Relaxed crystal structures

HgZn3O4 (Pmn21), relaxed in r2SCANh:
{"group": "Pmn2_1", "cell": {"a": 6.666, "b": 5.768, "c": 5.395}, "sites": [["Hg", "2a", 0, 0.1636, 0], ["Zn", "2a", 0, 0.8219, 0.4986], ["Zn", "4b", 0.2486, 0.3361, 0.4965], ["O", "2a", 0, 0.1572, 0.4226], ["O", "2a", 0, 0.7946, 0.8627], ["O", "4b", 0.2274, 0.6507, 0.3595]]}
